Relaxed point defects in CuMg2GaS4 (I-42m)

Each is one defect in a periodic cell, named by the atoms that it adds and removes. Nearby atoms may have rearranged, and its site needn't be the most stable one. Unless it was free, the lattice is the bulk crystal's, which may come from another functional.

S in place of one Mg atom (Cu6Ga6Mg11S25, charge +2), loosely relaxed in r2SCAN:
48
Lattice="2.7468 -8.2403 -5.4599 2.7468 8.2403 -5.4599 8.2403 -2.7468 5.4599" pbc="T T T"
Mg 5.499 -2.76 -8.199
S 5.495 2.744 -7.713
S 4.137 -1.305 -6.79
S 9.571 -1.304 -6.803
S 6.844 -4.124 -6.745
S 4.248 3.985 -6.557
S 6.755 1.501 -6.546
Ga 5.469 -5.467 -5.496
Cu 8.249 -2.73 -5.54
Ga 5.346 -0.067 -5.333
S 12.316 -1.431 -4.373
S 9.63 -4.129 -4.258
S 4.144 -4.026 -4.328
S 6.805 -6.813 -4.211
S 6.855 -1.34 -4.237
S 9.644 1.303 -4.222
S 4.131 6.831 -4.234
S 4.087 1.347 -4.112
S 6.91 4.115 -4.107
Mg 5.431 -8.17 -2.788
Mg 8.248 -5.475 -2.786
Mg 5.508 -2.765 -2.765
Mg 10.964 -2.711 -2.819
Mg 2.694 -0.035 -2.677
Mg 8.227 -0.008 -2.728
Mg 5.495 2.733 -2.674
S 9.594 -6.867 -1.329
S 6.898 -4.101 -1.296
S 4.131 -1.407 -1.268
S 9.59 -1.412 -1.292
S 1.373 1.403 -1.279
S 6.883 1.362 -1.255
S 9.653 4.002 -1.302
Ga 8.248 -8.243 -0.094
Cu 11.018 -5.459 -0.084
Cu 5.577 -5.461 0.045
Ga 8.232 -2.751 -0.005
Cu 10.936 -0.058 0.039
Cu 5.481 0.006 0.029
Ga 8.232 2.727 -0.013
Ga 2.928 -2.685 0.138
S 9.608 -4.115 1.245
S 9.615 1.395 1.244
S 6.888 -1.404 1.262
Mg 8.295 -5.574 2.654
Mg 8.243 0.001 2.699
Mg 5.551 -2.726 2.792
Cu 8.206 -2.777 5.387

S in place of one Mg atom (Cu6Ga6Mg11S25, charge -2), loosely relaxed in r2SCAN:
48
Lattice="2.7468 -8.2403 -5.4599 2.7468 8.2403 -5.4599 8.2403 -2.7468 5.4599" pbc="T T T"
Mg 5.53 -2.664 -8.175
S 4.179 2.946 -8.024
S 9.578 -1.35 -6.869
S 6.915 -4.097 -6.771
S 4.169 -1.257 -6.751
S 6.819 1.395 -6.775
S 3.907 4.216 -6.244
Ga 5.529 -5.431 -5.485
Cu 2.849 -2.763 -5.506
Cu 8.303 -2.721 -5.451
Ga 5.621 0.032 -5.503
Ga 5.575 5.481 -5.365
Cu 2.611 2.656 -5.093
S 12.397 -1.443 -4.608
S 4.148 -4.208 -4.264
S 9.536 1.273 -4.292
S 6.926 -6.796 -4.236
S 6.867 -1.383 -4.154
S 6.937 4.1 -4.162
S 4.187 6.91 -4.202
S 9.787 -3.969 -4.14
S 4.205 1.271 -4.117
Mg 5.471 -8.092 -2.756
Mg 8.326 -5.393 -2.812
Mg 5.456 -2.855 -2.812
Mg 2.78 -0.113 -2.753
Mg 11.126 2.356 -2.828
Mg 11.272 -2.297 -2.668
Mg 8.251 -0.024 -2.691
Mg 5.531 2.735 -2.728
Mg 8.289 5.446 -2.677
S 1.518 1.385 -1.365
S 9.677 3.929 -1.404
S 9.554 -6.838 -1.312
S 6.906 -4.116 -1.296
S 4.147 -1.468 -1.268
S 6.925 1.416 -1.224
S 9.563 -1.381 -1.144
Ga 8.201 -8.275 -0.104
Cu 5.49 -5.549 -0.096
Ga 8.241 -2.818 0.037
Cu 5.527 -0.027 -0.007
Ga 8.278 2.824 0.034
S 9.593 -4.207 1.283
S 6.898 -1.431 1.302
S 9.501 1.46 1.431
Mg 8.204 -0.033 2.81
Cu 8.338 -2.865 5.209

S in place of one Mg atom (Cu6Ga6Mg11S25, charge +1, atomic moments summing to 0.8 μB), loosely relaxed in r2SCAN:
48
Lattice="2.7468 -8.2403 -5.4599 2.7468 8.2403 -5.4599 8.2403 -2.7468 5.4599" pbc="T T T"
Mg 5.498 -2.745 -8.198
S 5.528 2.771 -7.601
S 6.873 -4.122 -6.786
S 4.134 -1.287 -6.808
S 9.544 -1.28 -6.825
S 6.79 1.493 -6.48
S 4.221 3.991 -6.479
Ga 5.479 -5.443 -5.533
Cu 8.25 -2.725 -5.537
Ga 5.376 -0.078 -5.352
S 4.151 -4.039 -4.383
S 12.312 -1.414 -4.41
S 9.637 -4.115 -4.259
S 6.806 -6.804 -4.236
S 6.851 -1.363 -4.212
S 9.667 1.289 -4.188
S 4.119 6.869 -4.217
S 4.101 1.323 -4.113
S 6.911 4.143 -4.104
Mg 5.414 -8.122 -2.79
Mg 8.238 -5.464 -2.805
Mg 5.471 -2.809 -2.785
Mg 10.994 -2.672 -2.845
Mg 2.705 -0.054 -2.691
Mg 8.23 -0.021 -2.721
Mg 5.513 2.724 -2.703
S 9.564 -6.861 -1.348
S 6.889 -4.11 -1.292
S 4.124 -1.43 -1.273
S 9.594 -1.421 -1.282
S 1.391 1.397 -1.309
S 6.884 1.358 -1.256
S 9.654 3.983 -1.326
Ga 8.241 -8.257 -0.098
Cu 11.005 -5.462 -0.121
Ga 8.231 -2.764 -0.004
Cu 5.476 -0.007 0.018
Ga 8.233 2.733 -0.017
Cu 5.607 -5.461 0.092
Ga 2.883 -2.678 0.142
Cu 10.905 -0.066 0.078
S 9.603 -4.136 1.246
S 6.886 -1.411 1.265
S 9.589 1.404 1.271
Mg 8.328 -5.61 2.682
Mg 8.23 -0.002 2.711
Mg 5.542 -2.72 2.806
Cu 8.207 -2.771 5.35

S in place of one Mg atom (Cu6Ga6Mg11S25, charge -1, atomic moments summing to 0.8 μB), loosely relaxed in r2SCAN:
48
Lattice="2.7468 -8.2403 -5.4599 2.7468 8.2403 -5.4599 8.2403 -2.7468 5.4599" pbc="T T T"
Mg 5.539 -2.691 -8.171
S 9.554 -1.352 -6.856
S 6.882 -4.116 -6.739
S 4.176 -1.317 -6.721
S 6.817 1.426 -6.699
S 4.186 4.196 -6.426
Cu 8.255 -2.72 -5.452
Ga 5.574 0.039 -5.468
Cu 8.237 2.717 -5.49
Ga 5.495 -5.421 -5.431
Cu 2.851 -2.771 -5.439
Cu 2.743 2.762 -5.398
Ga 5.582 5.542 -5.317
S 12.278 -1.498 -4.623
S 6.902 -6.787 -4.204
S 4.097 -4.226 -4.176
S 9.747 -4.029 -4.178
S 9.607 1.309 -4.242
S 6.839 -1.382 -4.148
S 4.164 1.314 -4.139
S 6.925 4.138 -4.108
S 4.177 6.938 -4.147
S 12.397 -0.3 -2.87
Mg 8.294 -5.394 -2.789
Mg 5.424 -2.829 -2.758
Mg 11.185 2.439 -2.763
Mg 5.449 -8.058 -2.718
Mg 11.125 -2.56 -2.657
Mg 2.783 -0.069 -2.718
Mg 8.236 -0.025 -2.714
Mg 5.51 2.74 -2.716
Mg 8.313 5.472 -2.676
S 9.705 3.979 -1.361
S 9.589 -6.827 -1.317
S 6.904 -4.099 -1.265
S 1.475 1.415 -1.325
S 4.153 -1.405 -1.221
S 9.554 -1.395 -1.187
S 6.933 1.419 -1.24
Ga 8.142 -8.199 -0.197
Cu 0.132 -0.09 -0.181
Cu 5.539 0.021 0.013
Ga 8.296 2.796 0.009
Ga 8.238 -2.791 0.059
S 9.613 -4.164 1.292
S 6.911 -1.393 1.312
S 9.602 1.437 1.323
Mg 8.257 0.018 2.752

S in place of one Ga atom (Cu6Ga5Mg12S25, charge +1), relaxed in r2SCAN:
48
Lattice="2.7468 -8.2403 -5.4599 2.7468 8.2403 -5.4599 8.2403 -2.7468 5.4599" pbc="T T T"
Mg 5.511 -2.761 -8.188
Mg 5.48 2.753 -8.167
S 6.844 -4.162 -6.729
S 4.068 -1.438 -6.666
S 9.665 -1.367 -6.721
S 6.934 1.424 -6.691
S 4.14 4.162 -6.722
Ga 5.495 -5.519 -5.457
Cu 8.306 -2.808 -5.482
S 5.481 -0.014 -5.43
Ga 11.006 -0.018 -5.434
S 6.851 -6.863 -4.194
S 4.137 -4.172 -4.183
S 9.654 -4.166 -4.173
S 6.931 -1.482 -4.247
S 12.357 -1.37 -4.163
S 9.648 1.349 -4.187
S 4.027 1.458 -4.242
S 6.853 4.162 -4.193
S 4.139 6.858 -4.169
Mg 8.235 -0.002 -2.756
Mg 5.525 -8.257 -2.72
Mg 8.238 -5.515 -2.736
Mg 5.472 -2.769 -2.73
Mg 10.979 -2.742 -2.721
Mg 2.724 0.002 -2.731
Mg 5.5 2.763 -2.748
Mg 10.983 2.757 -2.722
S 9.588 -6.908 -1.268
S 6.899 -4.095 -1.287
S 4.097 -1.385 -1.289
S 9.573 -1.39 -1.284
S 1.388 1.388 -1.266
S 6.877 1.385 -1.301
S 9.594 4.099 -1.263
Cu 5.532 -5.458 -0.008
Cu 10.948 -5.539 0.011
Ga 2.746 -2.723 0.007
Ga 8.229 -2.735 0.003
Cu 0.004 -0.003 -0.004
Cu 5.492 0.003 -0.026
Cu 10.919 0.053 -0.024
Ga 8.232 2.741 -0.027
S 9.58 -4.094 1.265
S 6.883 -1.383 1.256
S 9.572 1.413 1.281
Mg 5.519 -2.745 2.725
Mg 8.239 -0.013 2.729

Cu in place of one S atom (Cu7Ga6Mg12S23, charge +1), relaxed in r2SCAN:
48
Lattice="2.7468 -8.2403 -5.4599 2.7468 8.2403 -5.4599 8.2403 -2.7468 5.4599" pbc="T T T"
Mg 5.457 -2.786 -8.184
Mg 8.183 0.023 -8.108
S 6.825 -4.139 -6.699
S 4.126 -1.377 -6.737
S 9.611 -1.359 -6.745
S 4.228 4.089 -6.696
Ga 5.625 0.034 -5.711
Cu 5.959 2.351 -5.657
Ga 5.472 -5.509 -5.467
Cu 8.244 -2.754 -5.453
Cu 2.741 -2.764 -5.449
S 6.844 -1.326 -4.267
S 4.13 -4.161 -4.184
S 9.632 -4.162 -4.212
S 12.319 -1.392 -4.211
S 9.623 1.336 -4.21
S 4.196 1.366 -4.215
S 6.785 4.086 -4.233
S 6.779 -6.853 -4.131
S 4.114 6.869 -4.143
Mg 2.755 -5.557 -2.804
Mg 5.482 -2.696 -2.793
Mg 2.757 0.016 -2.772
Mg 8.248 -5.5 -2.744
Mg 10.965 -2.78 -2.732
Mg 8.205 -0.02 -2.748
Mg 8.263 5.46 -2.718
Mg 5.45 2.712 -2.63
S 9.588 -6.895 -1.271
S 6.905 -4.042 -1.328
S 4.108 -1.355 -1.274
S 9.597 -1.385 -1.283
S 1.394 1.373 -1.285
S 9.616 4.048 -1.284
S 6.88 1.361 -1.242
Ga 8.244 -8.254 -0.024
Ga 8.254 -2.725 -0.002
Ga 2.737 -2.639 -0.009
Cu 10.975 -0.026 0.015
Ga 8.247 2.72 0.004
Cu 5.717 -5.293 0.148
Cu 5.461 0.023 0.051
S 9.593 -4.103 1.262
S 6.865 -1.414 1.273
S 9.59 1.363 1.263
Mg 8.275 -5.539 2.714
Mg 8.229 -0.018 2.726
Cu 8.244 -2.76 5.428

Cu in place of one S atom (Cu7Ga6Mg12S23, charge +3), loosely relaxed in r2SCAN:
48
Lattice="2.7468 -8.2403 -5.4599 2.7468 8.2403 -5.4599 8.2403 -2.7468 5.4599" pbc="T T T"
Mg 5.577 -2.821 -8.254
S 6.91 -4.164 -6.781
S 4.132 -1.44 -6.845
S 9.551 -1.384 -6.783
S 4.17 4.162 -6.847
Ga 5.564 -5.47 -5.499
Cu 8.29 -2.855 -5.493
Cu 2.797 -2.756 -5.413
Cu 5.108 2.867 -5.281
Ga 5.146 -0.548 -5.127
S 12.3 -1.395 -4.288
S 6.775 4.069 -4.266
S 4.108 6.851 -4.283
S 6.938 -6.752 -4.199
S 9.677 -4.152 -4.199
S 4.331 -4.038 -4.208
S 6.931 -1.441 -4.213
S 4.156 1.228 -4.172
S 9.611 1.283 -4.225
Mg 2.397 -5.014 -3.388
Mg 5.777 -8.443 -3.096
Mg 10.981 -2.724 -2.763
Mg 10.865 2.792 -2.799
Mg 8.345 -5.475 -2.689
Mg 8.258 -0.026 -2.707
Mg 8.231 5.438 -2.706
Mg 5.612 -2.763 -2.608
Mg 2.654 -0.02 -2.609
Mg 5.567 2.626 -2.583
S 9.613 -1.427 -1.272
S 4.183 -1.337 -1.267
S 9.585 4.084 -1.266
S 9.63 -6.906 -1.216
S 6.999 -4.104 -1.219
S 6.956 1.308 -1.203
S 1.401 1.449 -1.226
Ga 8.191 -8.287 -0.106
Ga 2.763 -2.634 -0.103
Cu 10.868 0.03 -0.091
Ga 8.273 2.726 0.023
Ga 8.304 -2.736 0.062
Cu 5.543 -0.008 0.099
Cu 5.826 -5.198 0.342
S 9.647 -4.134 1.31
S 6.895 -1.449 1.324
S 9.621 1.363 1.268
Mg 8.245 0 2.733
Cu 8.233 -2.728 5.363

Cu in place of one S atom (Cu7Ga6Mg12S23, charge -1), loosely relaxed in r2SCAN:
48
Lattice="2.7468 -8.2403 -5.4599 2.7468 8.2403 -5.4599 8.2403 -2.7468 5.4599" pbc="T T T"
Cu 5.505 -0.044 -10.783
Mg 5.446 -2.606 -8.156
Mg 5.773 2.489 -7.811
S 6.764 -4.081 -6.734
S 3.816 -1.499 -6.721
S 9.735 -1.431 -6.738
S 4.24 4.121 -6.667
Cu 7.006 0.931 -6.131
Ga 4.854 0.348 -5.784
Ga 5.463 -5.471 -5.452
Cu 8.148 -2.636 -5.482
Ga 11.073 -0.105 -5.427
Ga 5.549 5.501 -5.37
S 6.767 -1.082 -4.425
S 6.937 -6.841 -4.342
S 9.564 -4.108 -4.281
S 9.725 1.326 -4.234
S 6.858 4.062 -4.201
S 4.12 -4.228 -4.068
S 12.426 -1.357 -4.053
S 4.265 6.927 -4.063
S 3.817 1.43 -4.003
Mg 5.538 -2.599 -2.929
Mg 8.246 -5.518 -2.788
Mg 10.908 -2.762 -2.788
Mg 8.215 0.013 -2.84
Mg 11.04 2.651 -2.689
Mg 5.399 2.774 -2.745
Mg 5.71 -8.015 -2.607
Mg 2.611 -0.056 -2.595
S 6.975 -3.959 -1.429
S 6.906 1.431 -1.351
S 9.562 -6.942 -1.292
S 4.117 -1.423 -1.291
S 9.597 -1.323 -1.307
S 9.666 4.089 -1.263
S 1.303 1.405 -1.19
Cu 6.048 -5.87 -0.712
Cu 5.563 -0.022 -0.119
Ga 8.289 -2.713 -0.024
Cu 10.937 0.114 -0.001
Ga 8.218 2.792 -0.045
Cu 10.898 -5.676 0.129
S 6.911 -1.388 1.245
S 9.546 -4.125 1.291
S 9.557 1.497 1.279
Mg 5.541 -2.824 2.675
Mg 8.268 0.011 2.709

Cu in place of one S atom (Cu7Ga6Mg12S23, charge -3), loosely relaxed in r2SCAN:
48
Lattice="2.7468 -8.2403 -5.4599 2.7468 8.2403 -5.4599 8.2403 -2.7468 5.4599" pbc="T T T"
S 6.479 -0.251 -9.011
Mg 5.711 -2.44 -8.342
Mg 5.667 2.133 -8.286
S 9.551 -1.38 -6.915
S 4.333 3.802 -6.909
S 6.826 -4.1 -6.831
S 4.013 -1.497 -6.72
Cu 6.762 1.934 -5.968
Ga 10.858 -0.034 -5.598
Ga 5.342 0.147 -5.585
Ga 5.518 -5.474 -5.517
Cu 8.169 -2.698 -5.51
Cu 2.846 2.802 -5.457
Ga 5.111 5.242 -5.042
S 6.923 -6.831 -4.316
S 9.647 -4.141 -4.313
S 12.11 -1.367 -4.326
S 7.018 3.751 -4.3
S 4.101 -4.299 -4.166
S 6.709 -1.42 -4.196
S 9.641 1.309 -4.209
S 3.892 1.304 -3.986
Mg 8.219 5.341 -2.88
Mg 8.251 -5.485 -2.841
Mg 8.181 -0.102 -2.82
Mg 5.463 2.677 -2.785
Mg 5.358 -2.795 -2.673
Mg 10.984 -2.821 -2.744
Mg 11.123 2.507 -2.695
Mg 2.715 -0.149 -2.534
Mg 5.563 -7.594 -2.299
S 7.164 -3.882 -1.4
S 9.685 4.036 -1.357
S 9.539 -6.905 -1.34
S 9.681 -1.327 -1.296
S 6.918 1.34 -1.299
S 1.35 1.421 -1.297
S 4.004 -1.559 -1.109
Cu 6.176 -5.649 -0.54
Cu 10.876 -10.911 -0.09
Cu 5.485 -0.099 -0.103
Ga 8.288 2.732 -0.074
Cu 10.965 -5.629 0.03
Ga 8.412 -2.673 0.042
S 9.599 -4.17 1.324
S 6.949 -1.405 1.286
S 9.68 1.504 1.254
Mg 8.307 0.073 2.682

Cu in place of one S atom (Cu7Ga6Mg12S23, charge +2, atomic moments summing to 0.7 μB), relaxed in r2SCAN:
48
Lattice="2.7468 -8.2403 -5.4599 2.7468 8.2403 -5.4599 8.2403 -2.7468 5.4599" pbc="T T T"
Mg 5.466 -2.755 -8.181
S 6.82 -4.097 -6.694
S 9.649 -1.4 -6.736
S 4.121 -1.348 -6.725
S 4.211 4.049 -6.7
Ga 5.528 0.013 -5.555
Ga 5.468 -5.48 -5.484
Cu 2.744 -2.755 -5.456
Cu 5.746 2.399 -5.535
Cu 8.241 -2.754 -5.435
S 6.855 -6.791 -4.201
S 4.141 -4.141 -4.182
S 9.649 -4.141 -4.215
S 12.325 -1.391 -4.224
S 6.854 -1.32 -4.247
S 9.612 1.322 -4.247
S 4.122 1.405 -4.153
S 6.764 4.09 -4.214
S 4.104 6.855 -4.204
Mg 5.721 -8.421 -2.931
Mg 2.738 -5.529 -2.845
Mg 5.504 -2.708 -2.77
Mg 11.007 2.673 -2.779
Mg 8.273 -5.468 -2.734
Mg 10.96 -2.75 -2.733
Mg 2.713 -0.022 -2.721
Mg 8.226 -0.009 -2.739
Mg 8.303 5.424 -2.706
Mg 5.45 2.727 -2.574
S 9.611 -6.886 -1.289
S 6.894 -4.066 -1.306
S 4.114 -1.371 -1.274
S 9.589 -1.388 -1.268
S 1.388 1.391 -1.276
S 9.648 4.021 -1.286
S 6.904 1.369 -1.244
Ga 8.265 -8.243 -0.048
Ga 2.734 -2.665 -0.039
Ga 8.242 -2.734 0.001
Cu 5.489 0.017 0.026
Cu 10.93 -0.005 0.043
Ga 8.256 2.73 0.009
Cu 5.662 -5.282 0.181
S 9.593 -4.113 1.26
S 6.856 -1.424 1.27
S 9.591 1.387 1.284
Mg 8.229 -0.025 2.707
Cu 8.223 -2.739 5.399

Cu in place of one S atom (Cu7Ga6Mg12S23, charge -2, atomic moments summing to 0.5 μB), loosely relaxed in r2SCAN:
48
Lattice="2.7468 -8.2403 -5.4599 2.7468 8.2403 -5.4599 8.2403 -2.7468 5.4599" pbc="T T T"
Cu 5.502 -0.05 -10.774
Mg 5.468 -2.573 -8.122
Mg 5.928 2.409 -7.736
S 9.741 -1.409 -6.801
S 4.268 4.082 -6.754
S 6.804 -4.098 -6.744
S 3.832 -1.497 -6.704
Ga 4.674 0.636 -5.981
Cu 6.998 0.688 -5.884
Ga 5.478 -5.48 -5.455
Cu 8.219 -2.663 -5.522
Ga 11.062 -0.1 -5.405
Ga 5.552 5.475 -5.404
S 6.857 -1.119 -4.44
S 6.904 -6.852 -4.273
S 9.591 -4.121 -4.279
S 9.664 1.383 -4.27
S 6.968 4.005 -4.264
S 4.134 -4.236 -4.08
S 12.474 -1.345 -4.051
S 4.26 6.918 -4.073
S 3.812 1.474 -3.94
Mg 5.547 -2.578 -2.977
Mg 8.25 -5.504 -2.768
Mg 10.972 -2.777 -2.811
Mg 8.244 0.02 -2.847
Mg 5.462 2.774 -2.77
Mg 11.032 2.629 -2.711
Mg 5.556 -8.03 -2.578
Mg 2.617 -0.065 -2.607
S 6.913 -3.989 -1.426
S 9.562 -6.94 -1.306
S 4.154 -1.414 -1.323
S 9.612 -1.352 -1.33
S 6.919 1.417 -1.331
S 9.673 4.082 -1.265
S 1.308 1.395 -1.194
Cu 5.572 -5.602 -0.437
Ga 8.271 -2.734 -0.061
Cu 5.537 -0.01 -0.088
Cu 10.974 0.096 -0.045
Ga 8.245 2.774 -0.035
Cu 10.901 -5.679 0.108
S 6.928 -1.385 1.231
S 9.535 -4.129 1.281
S 9.602 1.487 1.277
Mg 5.559 -2.82 2.66
Mg 8.281 0.017 2.709

Cu in place of one Mg atom (Cu7Ga6Mg11S24, charge -1), relaxed in r2SCAN:
48
Lattice="2.7468 -8.2403 -5.4599 2.7468 8.2403 -5.4599 8.2403 -2.7468 5.4599" pbc="T T T"
Mg 5.497 -2.734 -8.185
Mg 8.199 0.04 -8.177
Cu 5.484 2.734 -8.195
S 6.781 1.412 -6.786
S 4.211 4.068 -6.784
S 6.831 -4.142 -6.714
S 4.144 -1.348 -6.722
S 9.634 -1.338 -6.737
Cu 8.241 -2.734 -5.465
Ga 5.52 0.043 -5.492
Cu 8.216 2.712 -5.491
Cu 2.778 2.773 -5.493
Ga 5.472 5.445 -5.488
Ga 5.442 -5.472 -5.419
Cu 2.779 -2.773 -5.445
Cu 13.714 -2.722 -5.45
Ga 11.027 -0.023 -5.431
S 6.843 -6.84 -4.19
S 9.655 -4.121 -4.18
S 6.827 -1.354 -4.185
S 12.408 -1.293 -4.152
S 9.633 1.344 -4.195
S 4.135 1.352 -4.183
S 6.85 4.129 -4.18
S 4.144 6.837 -4.2
S 4.068 -4.21 -4.135
Mg 5.442 -2.789 -2.758
Mg 8.243 -5.489 -2.735
Mg 11.048 -2.696 -2.741
Mg 2.754 -0.014 -2.731
Mg 8.239 -0.009 -2.738
Mg 11.03 2.687 -2.715
Mg 5.479 2.751 -2.724
Mg 8.235 5.491 -2.727
S 9.595 -6.884 -1.279
S 6.88 -4.102 -1.276
S 4.1 -1.407 -1.267
S 9.594 -1.396 -1.266
S 1.399 1.386 -1.28
S 6.892 1.399 -1.269
S 9.606 4.085 -1.28
Ga 8.24 -2.757 -0.003
Cu 5.488 0.004 -0.008
Ga 8.249 2.755 0.005
S 9.592 -4.111 1.267
S 6.89 -1.394 1.27
S 9.601 1.395 1.268
Mg 8.246 0.001 2.735

Cu in place of one Ga atom (Cu7Ga5Mg12S24, charge -2), relaxed in r2SCAN:
48
Lattice="2.7468 -8.2403 -5.4599 2.7468 8.2403 -5.4599 8.2403 -2.7468 5.4599" pbc="T T T"
Cu 5.483 -0.008 -10.896
Mg 5.448 -2.713 -8.138
Mg 8.206 0.044 -8.146
Mg 5.543 2.702 -8.144
S 6.844 -4.15 -6.729
S 4.113 -1.375 -6.74
S 9.624 -1.378 -6.734
S 6.872 1.366 -6.737
S 4.148 4.149 -6.734
Ga 5.484 -5.482 -5.459
Cu 5.493 -0.01 -5.469
Cu 8.206 -2.747 -5.416
Ga 10.957 -0.025 -5.45
Cu 2.787 2.741 -5.416
S 6.852 -6.855 -4.204
S 9.637 -4.153 -4.197
S 4.12 -4.147 -4.194
S 6.857 -1.381 -4.178
S 12.323 -1.354 -4.173
S 9.632 1.347 -4.179
S 4.128 1.367 -4.178
S 6.857 4.143 -4.185
S 4.149 6.835 -4.174
Mg 5.535 -2.728 -2.779
Mg 8.2 -0.064 -2.774
Mg 2.791 0.046 -2.771
Mg 5.444 2.714 -2.774
Mg 8.23 -5.488 -2.734
Mg 11.012 -2.796 -2.682
S 9.555 -6.919 -1.276
S 6.907 -4.087 -1.257
S 4.096 -1.408 -1.283
S 9.614 -1.368 -1.264
S 1.381 1.378 -1.257
S 6.898 1.397 -1.291
S 9.594 4.095 -1.275
Cu 5.49 -5.508 -0.055
Cu 10.984 -5.489 -0.07
Ga 2.753 -2.749 0.004
Ga 8.277 -2.732 -0.014
Cu 5.501 -0.002 -0.032
Ga 8.233 2.735 0.004
S 9.594 -4.1 1.276
S 6.901 -1.388 1.273
S 9.594 1.4 1.263
Mg 8.248 -5.502 2.723
Mg 5.494 -2.744 2.724
Mg 8.257 0.01 2.737

Cu in place of one Ga atom (Cu7Ga5Mg12S24, charge -1, atomic moments summing to 0.9 μB), relaxed in r2SCAN:
48
Lattice="2.7468 -8.2403 -5.4599 2.7468 8.2403 -5.4599 8.2403 -2.7468 5.4599" pbc="T T T"
Cu 5.491 -0.002 -10.904
Mg 5.461 -2.722 -8.166
Mg 8.211 0.041 -8.168
Mg 5.536 2.706 -8.162
S 6.84 -4.139 -6.724
S 4.121 -1.391 -6.742
S 9.617 -1.369 -6.731
S 6.874 1.369 -6.738
S 4.15 4.137 -6.731
Ga 5.486 -5.492 -5.458
Cu 5.484 -0.004 -5.484
Ga 10.968 -0.02 -5.454
Ga 5.499 5.49 -5.452
Cu 8.189 -2.72 -5.397
Cu 2.797 2.71 -5.408
S 6.855 -6.853 -4.206
S 4.12 -4.151 -4.201
S 9.626 -4.141 -4.199
S 6.814 -1.358 -4.168
S 12.329 -1.356 -4.18
S 4.156 1.352 -4.152
S 9.638 1.353 -4.188
S 6.861 4.146 -4.186
S 4.148 6.838 -4.182
Mg 5.494 -2.748 -2.753
Mg 2.772 0.021 -2.752
Mg 8.214 -0.03 -2.766
Mg 8.227 -5.496 -2.732
Mg 11.02 -2.791 -2.698
Mg 5.474 2.74 -2.748
S 9.563 -6.912 -1.276
S 6.904 -4.087 -1.267
S 4.093 -1.405 -1.273
S 9.61 -1.381 -1.274
S 1.388 1.383 -1.265
S 6.895 1.394 -1.28
S 9.596 4.099 -1.272
Cu 5.494 -5.506 -0.056
Cu 10.991 -5.496 -0.061
Ga 8.264 -2.739 -0.006
Cu 5.498 -0.004 -0.026
Ga 8.239 2.74 -0.009
S 9.596 -4.102 1.269
S 6.899 -1.388 1.269
S 9.6 1.381 1.257
Mg 8.251 -5.499 2.725
Mg 5.496 -2.739 2.726
Mg 8.247 0.001 2.739

Mg in place of one S atom (Cu6Ga6Mg13S23, charge +2), relaxed in r2SCAN:
48
Lattice="2.7468 -8.2403 -5.4599 2.7468 8.2403 -5.4599 8.2403 -2.7468 5.4599" pbc="T T T"
Mg 5.491 -2.866 -8.189
Mg 7.989 0.089 -8.085
S 9.461 -1.379 -6.793
S 4.201 4.153 -6.795
S 6.874 -4.198 -6.699
S 4.174 -1.463 -6.726
Mg 5.788 2.473 -5.927
Ga 5.819 -0.156 -5.763
Ga 10.867 -0.132 -5.563
Ga 5.547 -5.563 -5.443
Cu 2.842 -2.783 -5.386
Cu 8.268 -2.846 -5.418
Cu 2.78 2.687 -5.435
S 4.302 1.319 -4.286
S 6.776 4.093 -4.271
S 6.927 -1.41 -4.187
S 12.258 -1.405 -4.235
S 4.064 6.847 -4.174
S 6.784 -6.911 -4.06
S 4.273 -4.177 -4.122
S 9.643 -4.208 -4.142
S 9.671 1.306 -4.148
Mg 2.061 -4.744 -3.661
Mg 2.807 0.047 -2.786
Mg 8.268 -5.554 -2.687
Mg 11.01 -2.831 -2.689
Mg 5.543 -2.699 -2.698
Mg 8.249 -0.058 -2.68
Mg 10.868 2.876 -2.687
Mg 8.188 5.508 -2.728
Mg 5.496 2.665 -2.625
S 6.959 -4.068 -1.267
S 4.148 -1.315 -1.262
S 1.435 1.357 -1.261
S 9.602 -6.955 -1.17
S 9.65 -1.434 -1.245
S 6.901 1.328 -1.214
S 9.499 4.129 -1.223
Ga 8.305 -2.745 0.042
Ga 2.736 -2.553 -0.035
Cu 5.501 0.012 0.11
Ga 8.231 2.69 0.055
Cu 5.883 -5.203 0.338
S 9.64 -4.151 1.315
S 6.903 -1.441 1.311
S 9.614 1.314 1.255
Mg 8.259 -0.035 2.765
Cu 8.232 -2.735 5.423

Mg in place of one S atom (Cu6Ga6Mg13S23, charge +4), loosely relaxed in r2SCAN:
48
Lattice="2.7468 -8.2403 -5.4599 2.7468 8.2403 -5.4599 8.2403 -2.7468 5.4599" pbc="T T T"
Mg 5.477 -2.796 -8.434
S 4.003 -1.5 -7.014
S 9.541 -1.316 -6.883
S 4.142 4.009 -6.822
S 6.728 -3.93 -6.728
Ga 5.497 -5.402 -5.508
Cu 8.246 -2.679 -5.525
Cu 2.786 2.727 -5.457
Cu 2.826 -2.657 -5.347
Ga 4.722 -0.803 -5.086
S 9.594 -4.135 -4.354
S 12.276 -1.394 -4.368
S 4.116 6.798 -4.403
S 6.968 -6.701 -4.335
S 6.839 -1.225 -4.289
S 4.259 1.292 -4.272
Mg 6.855 1.345 -4.305
S 6.759 3.998 -4.253
S 9.513 1.248 -4.23
S 4.29 -4.014 -4.143
Mg 5.849 -8.49 -3.332
Mg 2.467 -5.186 -3.247
Mg 10.927 -2.75 -2.909
Mg 8.352 -5.469 -2.76
Mg 10.947 2.706 -2.734
Mg 5.639 -2.708 -2.605
Mg 2.725 0.067 -2.608
Mg 8.426 -0.189 -2.494
Mg 5.304 2.898 -2.521
S 6.895 1.391 -1.5
S 9.585 4.105 -1.361
S 7.051 -4.07 -1.259
S 4.135 -1.394 -1.28
S 1.385 1.509 -1.27
S 9.624 -6.821 -1.197
S 9.771 -1.533 -1.181
Ga 8.199 -8.27 -0.182
Ga 2.719 -2.809 -0.187
Cu 5.557 0.029 -0.102
Ga 8.241 2.763 -0.113
Ga 8.321 -2.732 0.094
Cu 5.911 -5.095 0.338
S 9.529 1.34 1.125
S 6.876 -1.376 1.235
S 9.645 -4.095 1.378
Mg 5.485 -2.778 2.665
Mg 8.2 0.058 2.709
Cu 8.239 -2.731 5.29
